Relaxed structures: amorphous SiO2/HfO2 with an oxide layer of 50% Be and 50% Li

Each slab has the added oxide between SiO2 below and HfO2 above. Learned potentials melted, quenched and relaxed it. DFT then relaxed only its middle, for up to 12 steps.

A slab (Be4Hf24Li4O102Si24), relaxed in r2SCAN:
158
Lattice="10.5 0 0 0 10.5 0 0 0 28" pbc="T T F"
O 7.549 8.555 5.429
O 9.002 6.321 5.61
O 10.416 8.448 5.566
O 5.518 10.246 5.773
O 6.22 2.295 5.96
Si 8.935 7.883 5.97
O 3.552 1.296 6.07
O 8.865 1.651 6.154
O 2.024 6.709 6.223
O 2.268 9.375 6.182
O 0.997 1.225 6.299
O 8.237 4.099 6.42
O 0.493 4.634 6.369
Si 5.123 1.172 6.451
Si 1.264 8.144 6.469
Si 6.49 9.203 6.508
Si 9.44 5.14 6.638
Si 2.34 0.419 6.705
Si 7.66 2.62 6.672
Si 10.136 1.412 7.124
Si 1.809 5.321 7.089
O 3.163 4.462 7.391
O 5.609 8.139 7.363
O 8.773 8.165 7.578
O 7.305 10.165 7.556
O 9.89 0.076 8.002
O 0.75 8.021 8.018
O 5.156 1.197 8.088
O 9.471 5.821 8.116
O 10.246 2.674 8.152
O 2.434 0.303 8.314
O 7.465 2.416 8.277
Si 8.641 9.618 8.28
O 1.423 5.681 8.642
O 5.323 3.706 8.789
Si 4.047 4.688 8.783
O 4.529 6.225 8.795
Si 0.167 6.698 8.815
Si 5.025 7.752 8.839
Si 6.013 2.256 8.986
O 3.753 8.69 9.256
Si 2.746 9.923 9.701
Si 10.305 2.7 9.768
O 6.285 7.809 9.849
O 8.536 9.387 9.856
O 1.364 2.543 10.188
O 3.302 4.321 10.181
O 10.255 7.029 10.299
O 1.354 9.412 10.323
O 9.406 1.526 10.435
O 6.056 1.935 10.536
O 9.776 4.057 10.545
Si 7.275 8.742 10.694
Li 8.849 5.944 10.949
O 3.433 0.193 10.998
Si 2.342 3.454 11.133
O 6.421 9.989 11.172
Hf 10.445 8.722 11.481
O 8.181 7.805 11.645
Si 6.335 0.963 11.794
O 1.387 4.411 12.041
Si 9.251 1.326 12.062
Si 10.31 4.076 12.145
O 3.091 2.476 12.163
O 9.762 10.365 12.417
Si 3.494 0.936 12.473
O 7.686 1.458 12.505
O 10.051 2.579 12.74
O 9.451 5.208 12.82
O 5.116 1.058 12.855
Be 7.48 7.623 13.017
O 0.817 8.062 13.02
O 7.026 6.132 13.405
O 6.633 8.756 13.516
Be 8.577 6.01 13.706
O 2.829 0.317 13.819
O 4.522 6.264 14.145
O 8.895 7.428 14.197
Li 3.896 8.447 14.593
Si 6.046 6.126 14.727
Li 5.423 1.52 14.826
Hf 0.339 7.932 14.943
O 2.562 4.484 15.198
Si 3.281 5.896 15.215
O 2.343 7.218 15.175
Hf 7.613 8.937 15.182
O 6.758 0.244 15.447
O 6.449 4.697 15.376
O 9.547 9.386 15.659
O 6.478 7.318 15.82
Hf 2.578 0.436 15.976
O 3.801 2.106 16.002
Be 2.552 3.294 16.201
O 4.045 9.515 16.185
O 10.489 6.466 16.286
O 1.269 2.208 16.426
O 4.265 5.969 16.542
O 1.239 9.377 16.526
O 6.253 2.421 17.114
Hf 6.99 4.337 17.197
Li 1.562 7.589 17.243
Hf 7.103 0.573 17.308
O 8.891 3.835 17.344
O 7.727 9.025 17.415
O 8.972 1.031 17.475
Be 6.88 7.549 17.545
Hf 10.016 9.588 17.742
O 3.029 3.791 17.826
O 7.765 6.198 17.773
Hf 10.429 2.45 17.89
O 3.154 0.574 18.01
Hf 4.355 2.229 18.017
Hf 9.748 5.844 18.006
Hf 4.073 9.121 18.171
Hf 3.737 5.613 18.349
O 2.934 7.499 18.386
O 0.051 7.73 18.543
O 5.626 7.777 18.503
O 5.598 0.467 18.627
O 0.529 0.612 18.635
O 0.489 4.3 18.622
O 5.499 4.352 18.607
O 9.656 2.429 20.242
O 9.657 5.922 20.241
O 4.409 9.423 20.25
O 9.66 9.421 20.241
O 4.404 2.426 20.252
O 4.405 5.923 20.251
O 1.684 2.417 20.443
O 6.931 2.422 20.447
O 1.684 5.917 20.446
O 6.933 5.92 20.447
O 1.686 9.418 20.44
O 6.934 9.42 20.442
Hf 0.574 0.667 20.726
Hf 5.821 0.67 20.735
Hf 0.57 4.168 20.729
Hf 5.819 4.171 20.737
Hf 0.574 7.667 20.726
Hf 5.822 7.671 20.735
Hf 3.155 2.417 21.836
Hf 8.409 2.421 21.829
Hf 3.156 5.917 21.836
Hf 8.41 5.919 21.83
Hf 3.156 9.417 21.833
Hf 8.41 9.419 21.827
O 4.452 0.67 22.207
O 9.704 0.673 22.195
O 4.449 4.171 22.21
O 9.702 4.173 22.203
O 4.452 7.669 22.206
O 9.704 7.669 22.198
O 2.009 0.665 22.257
O 7.264 0.67 22.257
O 2.008 4.165 22.259
O 7.262 4.17 22.26
O 2.009 7.669 22.257
O 7.263 7.672 22.258

A slab (Be4Hf24Li4O102Si24), relaxed in r2SCAN:
158
Lattice="10.5 0 0 0 10.5 0 0 0 27" pbc="T T F"
O 5.884 4.93 5.177
O 6.747 2.186 5.263
O 7.482 9.965 5.33
O 4.007 6.961 5.462
O 6.456 7.503 5.475
O 4.28 2.982 5.626
O 2.395 1.121 5.745
O 2.08 8.963 5.67
Si 5.82 3.424 5.833
O 1.711 3.65 5.83
O 1.597 6.34 5.799
Si 5.43 6.338 5.905
Si 7.099 0.85 6.13
Si 7.484 8.54 6.141
O 9.919 5.189 6.249
Si 2.645 7.499 6.151
O 8.898 7.745 6.188
Si 2.865 2.581 6.266
Si 1.023 4.974 6.441
Si 1.762 10.338 6.5
O 0.201 0.15 6.83
O 5.765 0.5 7.03
O 8.332 1.097 7.15
Si 9.241 6.435 7.078
O 6.34 3.605 7.374
O 5.428 6.012 7.52
O 7.07 8.876 7.689
O 7.943 5.783 7.77
O 2.886 7.628 7.756
O 3.097 2.569 7.866
O 2.472 10.2 7.944
Si 9.657 0.679 7.96
O 1.308 4.886 8.043
Si 6.574 5.019 8.157
O 10.321 6.966 8.2
Si 6.027 9.979 8.28
Si 3.154 8.936 8.678
O 10.076 2.051 8.754
O 4.735 9.194 8.808
Si 0.406 5.724 9.084
O 9.572 10.024 9.087
O 6.469 0.425 9.521
Si 3.351 2.464 9.457
O 9.666 4.819 9.558
O 6.327 5.002 9.728
O 3.935 1.018 9.937
O 4.429 3.532 9.992
O 1.863 2.578 10.132
Si 0.325 2.16 10.232
O 2.726 8.556 10.193
O 1.305 6.286 10.273
Si 5.359 0.752 10.703
O 7.594 3.288 10.709
Si 9.774 9.839 10.682
Si 5.932 3.717 10.786
Si 8.92 4.193 10.867
Si 1.573 7.699 10.981
Li 4.857 8.276 10.998
O 0.239 8.593 11.027
O 0.199 0.715 11.155
O 10.072 3.107 11.304
O 8.424 9.744 11.463
O 5.693 2.108 11.567
O 5.338 9.974 11.647
O 8.718 5.381 11.909
O 6.314 7.601 11.903
O 5.697 4.594 12.207
O 2.121 7.299 12.421
Be 0.33 1.086 12.802
Hf 6.98 9.343 12.822
Hf 7.255 6.26 12.933
Be 5.835 1.72 13.292
O 7.162 0.873 13.448
O 4.405 1.075 13.644
O 1.286 1.909 13.592
O 9.735 0.469 13.725
Li 3.083 2.429 13.741
O 2.951 9.322 13.731
Si 5.189 4.352 13.809
O 8.075 7.927 13.791
Be 8.488 1.444 13.91
Si 2.166 7.919 13.923
O 3.626 4.276 14.104
Li 9.696 6.965 14.096
O 5.978 3.006 14.291
Si 4.208 10.157 14.344
O 5.951 5.654 14.405
O 0.613 8.191 14.371
O 5.552 9.21 14.395
O 8.565 5.495 14.603
Be 9.38 4.208 14.704
O 8.835 2.726 14.752
O 2.782 6.874 14.938
O 0.405 4.258 15.038
Hf 10.315 9.803 15.317
Hf 0.597 2.244 15.427
Hf 2.316 5.078 15.733
O 1.485 0.098 15.849
O 4.029 10.312 15.952
O 7.159 0.161 16.184
O 2.306 3.012 16.194
Hf 7.289 5.862 16.191
Hf 6.804 2.292 16.271
O 9.763 1.016 16.525
O 5.876 7.166 16.602
Hf 5.703 9.099 16.671
O 9.494 8.858 16.828
O 5 2.106 16.941
O 6.879 4.149 16.907
O 1.138 5.902 17.163
O 3.633 4.983 17.283
O 8.747 6.25 17.422
Hf 2.689 10.162 17.529
Hf 10.39 7.215 17.749
Hf 8.41 0.021 17.782
Hf 3.63 3.084 17.819
O 4.165 8.866 17.923
Li 4.39 6.891 18.011
O 1.402 8.736 18.118
O 2.341 1.565 18.231
O 7.45 1.728 18.159
O 7.098 9.008 18.167
O 0.178 3.46 19.774
O 5.429 3.459 19.767
O 0.18 6.958 19.763
O 5.431 6.96 19.761
O 0.182 10.472 19.763
O 5.433 10.47 19.765
O 2.703 3.459 19.967
O 7.954 3.463 19.971
O 2.703 6.956 19.952
O 7.954 6.964 19.959
O 2.707 10.463 19.954
O 7.957 10.466 19.962
Hf 6.839 5.212 20.25
Hf 1.591 8.71 20.24
Hf 6.841 8.714 20.249
Hf 1.587 1.71 20.253
Hf 6.838 1.714 20.255
Hf 1.586 5.207 20.253
Hf 4.171 6.957 21.34
Hf 9.423 6.963 21.346
Hf 4.173 10.459 21.345
Hf 9.426 10.463 21.348
Hf 4.174 3.457 21.35
Hf 9.422 3.462 21.357
O 0.214 1.709 21.727
O 5.463 1.711 21.724
O 0.213 5.214 21.724
O 5.462 5.211 21.717
O 0.214 8.714 21.708
O 5.462 8.711 21.712
O 3.023 1.705 21.779
O 8.275 1.712 21.784
O 3.024 5.212 21.776
O 8.273 5.218 21.778
O 3.024 8.707 21.766
O 8.275 8.713 21.776

A slab (Be4Hf24Li4O102Si24), relaxed in r2SCAN:
158
Lattice="10.5 0 0 0 10.5 0 0 0 27" pbc="T T F"
O 0.84 8.941 5.042
O 9.098 7.178 5.284
O 3.725 9.862 5.305
O 5.346 7.885 5.361
O 8.989 4.465 5.546
O 6.382 10.398 5.495
O 1.665 0.791 5.608
O 8.192 1.866 5.701
O 4.191 5.452 5.737
Si 2.143 9.735 5.746
O 2.261 3.598 5.773
O 6.791 5.821 5.761
Si 9.937 8.491 5.821
Si 5.168 9.394 5.928
O 8.937 9.77 5.91
Si 8.383 5.905 6.031
Si 7.77 0.373 6.209
Si 5.375 6.476 6.159
Si 1.586 2.216 6.371
Si 9.028 3.075 6.398
O 0.037 2.566 6.577
Si 2.922 4.879 6.565
O 1.899 6.135 6.804
O 2.336 8.826 7.107
O 10.449 7.977 7.275
Si 1.474 7.513 7.583
O 5.347 9.317 7.557
O 8.534 5.994 7.656
O 7.542 0.557 7.805
O 2.355 1.893 7.757
O 5.153 6.781 7.756
O 8.458 3.424 7.896
O 3.437 4.273 7.996
Si 5.214 8.133 8.672
Si 2.932 2.97 8.81
Si 8.52 4.809 8.766
O 9.901 0.943 9.047
Si 8.311 0.535 9.225
O 1.731 7.264 9.162
O 10.036 4.874 9.322
O 8.445 9.415 9.425
O 1.493 9.814 9.493
O 6.411 7.811 9.639
O 3.942 8.503 9.605
O 3.967 2.159 9.833
O 1.873 3.711 9.896
Be 0.831 5.172 9.932
Si 2.369 8.537 9.981
Si 0.41 0.324 10.141
O 7.576 4.88 10.102
Si 7.719 8.387 10.364
O 7.626 1.26 10.454
O 8.651 7.152 10.733
O 1.294 1.462 10.855
O 1.126 5.818 11.261
Si 1.68 2.916 11.366
Si 8.009 5.806 11.397
O 10.037 10.213 11.362
Si 4.178 1.792 11.458
O 2.262 8.558 11.587
O 7.033 8.92 11.723
O 3.76 0.26 11.925
Be 7.287 1.47 11.934
O 5.662 2.104 12.065
O 3.093 2.808 12.146
Li 5.545 7.647 12.18
O 0.548 3.531 12.306
O 9.238 5.41 12.402
O 4.152 6.053 12.438
O 6.782 6.073 12.4
Si 0.35 5.166 12.477
Si 2.735 9.704 12.688
O 7.83 2.875 12.997
O 7.748 0.387 13.079
Be 6.287 3.155 13.073
Be 5.453 5.59 13.218
Si 7.424 9.295 13.265
O 1.436 10.421 13.32
Hf 9.953 10.465 13.268
O 8.941 8.815 13.748
O 1.114 5.699 13.823
O 3.37 8.705 13.791
Hf 3.087 6.73 13.866
O 5.724 4.208 13.975
O 6.233 8.591 14.038
Li 8.529 6.114 14.19
Si 8.699 2.977 14.385
O 9.765 1.675 14.488
O 9.611 4.292 14.618
O 4.956 6.415 14.746
O 7.594 3.012 15.633
O 2.402 6.165 15.787
O 7.392 6.513 15.81
O 1.912 2.954 15.867
Hf 0.756 4.782 15.872
Hf 5.958 4.853 15.954
Hf 5.813 8.04 16.001
O 1.274 10.131 16.114
O 6.588 9.932 16.165
Hf 0.505 1.472 16.327
Li 5.703 1.143 16.603
Li 0.455 8.202 16.693
O 4.82 3.501 16.774
O 10.191 6.143 16.777
O 3.987 8.523 16.759
O 10.147 3.337 17.032
O 3.975 1.004 17.201
O 9.281 0.959 17.164
O 5.039 6.21 17.2
O 9.264 8.518 17.237
Hf 3.144 2.851 17.506
Hf 8.45 6.693 17.526
Hf 2.75 9.971 17.458
Hf 8.295 2.848 17.573
Hf 3.148 6.613 17.571
Hf 7.955 9.972 17.555
O 7.356 4.703 17.824
O 2.103 4.751 17.937
O 6.87 8.131 18.01
O 1.613 1.327 18.065
O 6.961 1.334 18.086
O 1.809 8.158 18.078
O 2.97 2.978 19.683
O 8.219 2.989 19.675
O 2.972 6.484 19.682
O 8.222 6.475 19.675
O 2.968 9.98 19.683
O 8.216 9.977 19.674
O 0.444 2.983 19.869
O 5.692 2.983 19.87
O 0.447 6.483 19.874
O 5.695 6.481 19.867
O 0.442 9.982 19.869
O 5.691 9.983 19.87
Hf 1.562 1.232 20.165
Hf 6.808 1.232 20.158
Hf 1.564 4.732 20.165
Hf 6.815 4.732 20.16
Hf 1.563 8.233 20.167
Hf 6.811 8.232 20.157
Hf 4.23 2.98 21.265
Hf 9.477 2.982 21.259
Hf 4.232 6.48 21.263
Hf 9.476 6.479 21.261
Hf 4.226 9.98 21.266
Hf 9.475 9.98 21.258
O 2.935 1.23 21.637
O 8.185 1.233 21.623
O 2.941 4.733 21.635
O 8.188 4.734 21.636
O 2.938 8.233 21.639
O 8.186 8.229 21.627
O 0.125 1.231 21.687
O 5.378 1.232 21.69
O 0.129 4.73 21.689
O 5.382 4.731 21.688
O 0.127 8.233 21.69
O 5.38 8.23 21.686

A slab (Be4Hf24Li4O102Si24), relaxed in r2SCAN:
158
Lattice="10.5 0 0 0 10.5 0 0 0 28" pbc="T T F"
O 9.739 0.756 5.357
O 1.187 9.284 5.487
O 9.006 8.667 5.685
O 8.738 3.546 5.784
O 8.251 6.157 5.768
Si 10.173 9.781 5.943
O 2.245 6.961 6.144
O 3.973 8.956 6.086
O 6.047 0.08 6.202
Si 9.345 2.083 6.268
O 5.645 2.652 6.293
O 3.972 4.904 6.293
O 6.487 8.022 6.355
Si 2.411 8.58 6.359
Si 8.047 7.609 6.482
Si 8.325 4.835 6.705
O 3.032 2.526 6.811
Si 5.438 9.182 6.761
O 0.265 2.458 6.934
Si 4.377 3.445 6.925
Si 6.451 1.424 7.006
O 8.058 1.578 7.128
Si 2.793 5.747 7.072
O 1.712 4.614 7.544
Si 1.647 2.975 7.566
O 6.914 4.845 7.552
O 10.213 9.863 7.564
O 9.506 5.06 7.818
O 2.159 9.079 7.894
O 8.411 7.379 8.091
O 3.34 6.514 8.385
O 5.422 9.258 8.404
O 5.941 1.275 8.538
O 4.755 3.789 8.485
O 0.404 7.352 8.488
Si 0.667 8.96 8.508
Si 9.608 6.411 8.716
Si 6.05 4.673 8.933
O 1.731 2.239 8.995
Li 6.764 7.922 9.43
Si 5.587 0.002 9.481
O 5.644 6.161 9.509
O 7.005 3.828 9.856
Si 4.047 6.563 9.862
O 0.75 9.723 9.856
O 9.395 5.96 10.254
O 4.292 0.064 10.415
O 6.856 10.009 10.404
O 9.116 0.728 10.627
Si 1.48 2.623 10.584
O 4.053 8.005 10.556
O 0.319 3.773 10.736
O 3.537 5.479 10.923
Si 0.049 0.032 11.034
O 2.947 3.012 11.152
Si 7.741 0.478 11.442
O 0.998 1.303 11.391
Si 6.933 3.455 11.426
Si 9.757 4.821 11.453
Si 3.873 9.362 11.494
O 6.905 1.856 11.572
O 5.459 3.967 11.921
O 8.325 4.117 11.934
Si 3.821 4.169 11.869
O 10.183 9.37 12.038
O 2.455 9.56 12.154
O 10.394 5.485 12.738
O 4.991 9.335 12.691
O 7.988 10.436 12.941
O 3.278 4.322 13.347
Be 2.219 10.457 13.404
O 3.474 0.609 14.018
Hf 9.843 9.532 13.955
Si 4.749 10.117 14.134
O 0.979 10.48 14.301
Be 7.387 0.198 14.394
O 5.956 0.615 14.538
O 9.948 7.716 14.51
Hf 10.498 5.881 14.746
Si 2.691 4.267 14.882
O 1.988 5.746 15.041
O 1.503 3.171 15.105
O 9.423 4.219 15.224
Li 4.388 1.928 15.331
O 8.478 10.166 15.338
O 4.6 9.049 15.362
Li 1.645 1.131 15.707
Li 3.357 7.411 15.668
Be 0.144 3.391 15.83
O 4.005 3.843 15.753
O 9.983 6.188 16.793
O 3.609 0.99 16.917
O 6.875 3.308 16.893
O 10.375 0.983 17.015
O 3.888 6.204 16.995
O 6.888 5.873 17.089
Hf 8.604 4.461 17.243
O 6.819 0.315 17.257
O 10.448 3.588 17.315
Hf 5.218 4.623 17.251
Hf 4.888 9.91 17.269
Hf 8.98 10.046 17.345
O 0.298 8.911 17.682
O 2.991 8.863 17.711
Be 1.65 9.584 18.079
O 8.418 8.245 18.208
O 5.405 8.252 18.331
Hf 6.822 1.901 18.501
O 4.986 3.028 18.506
Hf 10.282 7.114 18.479
Hf 10.454 2.095 18.687
O 8.536 2.987 18.723
Hf 6.935 7.032 18.728
Hf 3.544 7.145 18.655
Hf 3.342 1.815 18.755
O 1.774 2.893 18.868
O 1.711 0.307 19.03
O 8.682 5.745 19.031
O 1.645 6.498 18.99
O 5.069 0.484 19.085
O 8.698 0.528 19.056
O 5.186 5.729 19.093
O 3.416 3.928 20.673
O 6.904 3.925 20.676
O 10.391 3.927 20.671
O 3.426 9.18 20.666
O 6.916 9.177 20.671
O 10.406 9.178 20.669
O 3.411 1.207 20.86
O 6.91 1.207 20.868
O 10.407 1.206 20.862
O 3.414 6.455 20.869
O 6.91 6.456 20.875
O 10.408 6.453 20.869
Hf 1.66 0.096 21.146
Hf 5.162 0.092 21.15
Hf 8.658 0.092 21.152
Hf 1.659 5.347 21.153
Hf 5.162 5.342 21.162
Hf 8.656 5.341 21.159
Hf 3.408 2.678 22.254
Hf 6.906 2.679 22.261
Hf 10.403 2.679 22.254
Hf 3.417 7.933 22.254
Hf 6.914 7.932 22.261
Hf 10.412 7.93 22.255
O 1.65 3.977 22.621
O 5.156 3.975 22.639
O 8.649 3.976 22.637
O 1.667 9.23 22.618
O 5.167 9.229 22.629
O 8.663 9.228 22.632
O 1.657 1.538 22.672
O 5.153 1.532 22.677
O 8.659 1.532 22.679
O 1.663 6.791 22.678
O 5.161 6.787 22.686
O 8.665 6.785 22.683

A slab (Be4Hf24Li4O102Si24), relaxed in r2SCAN:
158
Lattice="10.5 0 0 0 10.5 0 0 0 27" pbc="T T F"
O 0.157 7.94 5.035
O 8.508 2.124 5.068
O 2.84 7.321 5.118
O 8 7.351 5.078
O 0.565 1.267 5.222
O 2.162 9.77 5.232
O 5.884 2.443 5.307
O 5.411 6.386 5.283
O 3.276 1.653 5.438
O 7.429 4.682 5.436
O 9.048 9.944 5.433
Si 1.643 8.293 5.615
Si 9.534 1 5.701
Si 7.337 3.072 5.741
Si 9.2 8.319 5.684
Si 1.981 0.748 5.847
Si 6.974 6.236 5.754
Si 3.934 6.487 5.977
O 3.195 5.057 6.202
Si 4.66 1.943 6.257
O 4.979 0.571 7.073
O 1.437 8.235 7.212
O 9.583 1.3 7.304
O 7.467 2.858 7.349
O 4.41 3.12 7.346
O 9.196 7.953 7.287
O 7.012 6.582 7.355
O 4.149 7.168 7.419
O 1.915 0.639 7.493
Si 3.121 4.091 7.49
O 1.792 3.168 7.622
O 7.395 0.229 7.919
Si 8.22 1.629 8.107
Si 5.835 0.018 8.326
Si 8.152 7.243 8.316
Si 1.863 1.843 8.584
O 5.554 8.97 8.563
Si 1.597 8.701 8.723
O 3.152 5.052 8.76
Si 4.447 7.853 8.817
O 8.822 5.935 9.1
O 3.093 8.653 9.241
O 7.775 8.213 9.537
O 5.605 0.977 9.59
O 0.557 2.046 9.59
O 3.097 1.961 9.567
O 8.342 1.821 9.683
O 0.528 8.898 9.79
O 4.807 6.727 9.928
Si 3.802 5.402 10.192
Be 3.903 2.652 10.665
O 4.611 4.092 10.686
Si 9.136 5.634 10.675
O 10.238 4.403 10.776
Si 0.196 2.824 10.975
Si 8.433 1.011 11.114
O 2.614 5.874 11.123
Si 8.322 8.372 11.064
Si 5.501 0.714 11.193
Li 6.447 3.955 11.181
O 8.83 9.928 11.18
O 9.484 7.179 11.29
O 5.09 9.708 11.367
O 7.874 5.193 11.598
Li 0.943 8.175 11.713
O 6.974 1.175 11.787
O 4.48 1.778 11.825
O 9.561 1.949 11.788
O 1.439 2.699 12.047
Be 5.582 8.493 12.019
O 7.092 8.068 12.079
Be 2.613 6.246 12.557
O 2.167 7.586 13.113
Be 8.081 5.202 13.162
O 4.952 7.979 13.325
Si 1.289 2.076 13.567
Li 4.269 1.622 13.661
O 3.17 5.333 13.746
O 0.738 0.596 13.759
O 8.127 3.848 13.765
O 7.49 9.821 14.104
O 8.094 6.467 14.175
O 0.209 3.122 14.295
O 9.83 8.403 14.345
O 2.659 2.436 14.372
O 0.093 5.817 14.41
Hf 6.633 7.95 14.356
Hf 3.363 7.492 14.701
Si 9.087 3.137 14.807
Li 4.922 4.991 14.814
Hf 1.678 4.728 14.911
Si 9.552 6.92 14.917
O 8.643 1.585 14.982
Hf 9.87 10.281 14.986
O 5.057 1.12 15.35
O 5.298 6.769 15.512
Hf 6.852 0.324 15.614
O 2.96 9.012 15.742
O 5.169 3.663 16.009
O 2.351 6.217 16.102
O 6.175 8.978 16.108
O 9.239 3.962 16.176
Hf 3.66 2.237 16.401
O 9.327 7.041 16.536
O 2.141 3.674 16.562
O 0.43 9.919 16.564
O 8.489 10.23 16.67
O 2.875 0.792 17.428
O 7.089 5.828 17.542
Hf 5.721 7.48 17.535
Hf 2.34 9.436 17.577
Hf 5.806 4.26 17.792
Hf 8.986 4.966 17.823
Hf 9.377 8.827 17.763
Hf 2.473 5.112 17.933
O 4.435 5.831 17.972
O 0.483 5.199 18.077
O 4.036 8.402 18.244
O 4.03 3.184 18.27
O 7.608 3.371 18.277
O 7.534 8.225 18.328
O 0.724 8.274 18.362
O 2.321 4.356 19.923
O 5.818 4.363 19.92
O 9.32 4.357 19.918
O 2.322 9.604 19.922
O 5.819 9.612 19.918
O 9.316 9.607 19.919
O 2.319 1.827 20.114
O 5.819 1.835 20.113
O 9.32 1.83 20.115
O 2.319 7.077 20.116
O 5.819 7.085 20.119
O 9.319 7.08 20.109
Hf 0.57 2.944 20.404
Hf 4.068 2.947 20.404
Hf 7.57 2.948 20.401
Hf 0.57 8.193 20.401
Hf 4.068 8.196 20.406
Hf 7.57 8.198 20.402
Hf 2.319 0.358 21.506
Hf 5.819 0.361 21.503
Hf 9.318 0.359 21.504
Hf 2.318 5.607 21.508
Hf 5.819 5.611 21.507
Hf 9.319 5.61 21.501
O 0.569 1.505 21.933
O 4.068 1.507 21.93
O 7.568 1.508 21.928
O 0.569 4.314 21.875
O 4.07 4.315 21.879
O 7.569 4.316 21.875
O 0.566 6.756 21.93
O 4.067 6.757 21.934
O 7.572 6.758 21.929
O 0.568 9.563 21.873
O 4.07 9.565 21.879
O 7.569 9.566 21.877

A slab (Be4Hf24Li4O102Si24), relaxed in r2SCAN:
158
Lattice="10.5 0 0 0 10.5 0 0 0 28" pbc="T T F"
O 2.934 7.616 5.293
O 2.021 5.082 5.446
O 2.283 10.496 5.661
O 10.009 3.853 5.811
O 4.697 5.555 5.851
Si 3.159 6.142 5.976
O 1.854 2.555 6.066
O 7.084 4.106 6.067
Si 1.091 3.98 6.245
Si 2.674 8.983 6.174
O 6.705 0.15 6.425
Si 2.622 1.268 6.644
O 4.266 1.364 6.632
O 9.384 10.019 6.621
Si 8.585 3.684 6.658
Si 6.032 5.204 6.741
O 4.204 9.258 6.752
Si 5.177 0.056 7.031
O 8.49 2.088 7.002
O 6.965 6.523 6.994
O 1.292 8.655 7.006
Si 8.154 0.487 7.152
O 9.471 7.399 7.224
Si 10.236 8.835 7.417
O 2.877 6.383 7.564
O 1.141 4.42 7.811
O 8.774 4.814 7.838
Si 8.352 6.4 7.857
O 2.164 1.002 8.204
O 5.543 4.683 8.214
Si 2.068 5.465 8.627
O 5.476 10.496 8.594
O 8.065 0.122 8.73
O 10.206 9.215 8.998
O 3.579 3.044 9.051
Si 5.078 3.663 9.388
O 8.051 6.882 9.366
O 1.151 6.593 9.496
Si 2.735 1.733 9.571
O 5.962 2.31 9.631
Si 9.148 10.112 9.8
Si 5.42 0.804 9.967
O 2.924 5.211 10.007
O 3.83 0.854 10.389
O 9.65 1.007 10.415
O 1.529 2.021 10.601
O 5.365 4.546 10.709
Si 2.283 6.621 10.732
Li 5.142 6.859 10.935
Si 8.246 7.378 10.889
O 3.41 7.718 10.863
O 8.625 9.035 10.909
O 6.223 0.055 11.116
Si 0.095 1.929 11.347
O 10.07 3.412 11.704
O 9.218 6.366 11.678
O 6.848 7.575 11.653
O 1.593 6.379 12.21
Si 5.183 4.394 12.322
Li 3.533 8.855 12.281
O 3.774 3.627 12.61
Hf 6.862 9.491 12.615
O 0.036 1.085 12.739
Hf 10.423 5.177 12.727
O 4.918 5.975 12.695
Li 8.16 3.345 12.94
O 6.425 3.79 13.079
O 5.215 8.513 13.45
O 8.748 9.697 13.456
O 6.411 0.557 13.81
O 2.303 8.889 13.827
Si 9.69 0.389 13.918
Si 2.947 3.52 14.015
Si 5.209 6.963 13.957
O 2.378 2.013 14.106
O 1.784 4.691 14.097
O 9.222 4.39 14.19
O 10.386 6.637 14.213
Hf 1.84 6.991 14.402
O 6.646 6.582 14.603
O 8.699 1.449 14.824
Hf 2.407 0.122 14.893
Li 6.098 3.845 14.874
O 3.886 6.622 14.913
O 0.35 0.36 15.104
Si 7.038 0.987 15.209
O 4.09 3.893 15.205
Hf 8.518 6.548 15.298
Be 9.512 3.967 15.661
O 9.384 8.192 15.842
O 3.913 0.878 15.91
O 6.366 2.271 15.944
Be 10.002 1.456 16.023
O 7.216 10.226 16.185
O 8.749 5.002 16.53
O 1.687 6.588 16.517
O 2.531 9.364 16.543
O 10.294 2.927 16.552
Hf 3.542 5.366 16.785
Hf 4.485 2.425 16.89
O 2.571 3.499 17.085
O 7.426 7.296 17.215
O 9.609 0.518 17.251
Hf 8.467 9.147 17.253
O 4.327 7.287 17.369
Si 3.619 8.783 17.566
O 5.065 4.385 17.657
Be 8.731 5.031 18.038
Be 8.87 1.596 18.126
O 4.933 9.574 18.088
Hf 1.036 3.522 18.35
Hf 0.981 6.983 18.434
O 10.413 8.743 18.355
Hf 6.023 7.578 18.642
O 2.366 5.373 18.706
O 10.167 5.358 18.67
Hf 0.482 0.179 18.833
O 7.612 1.242 18.781
O 1.961 1.686 18.776
O 4.831 1.938 18.846
O 2.647 8.445 18.869
O 7.67 4.616 19.034
O 7.377 9.183 19.027
O 10.003 2.043 19.117
Hf 5.961 0.299 19.664
Hf 5.808 3.893 19.744
O 4.962 5.94 19.807
O 7.318 7.041 20.186
O 5.263 8.586 20.39
O 1.735 10.395 20.389
O 1.371 3.751 20.514
O 1.589 7.01 20.529
O 9.746 10.37 20.512
Hf 2.947 1.758 20.651
O 6.633 2.366 20.742
Hf 8.553 1.616 20.803
O 3.995 3.577 20.803
Hf 2.889 5.371 20.828
Hf 8.586 5.438 20.768
O 9.632 7.229 20.766
Hf 3.178 8.795 20.837
O 9.241 3.534 21.008
O 4.174 0.219 21.075
O 7.245 0.032 21.172
Hf 8.248 8.738 21.174
O 6.677 4.951 21.548
Hf 5.803 6.815 21.627
O 3.808 6.962 21.889
Hf 0.554 10.468 22.101
Hf 0.378 3.583 22.208
Hf 0.492 7.121 22.227
O 1.766 1.8 22.314
O 9.762 1.618 22.495
O 1.758 5.226 22.537
O 9.782 5.409 22.549
O 1.847 8.847 22.467
O 7.079 7.942 22.579
O 9.82 8.879 22.652
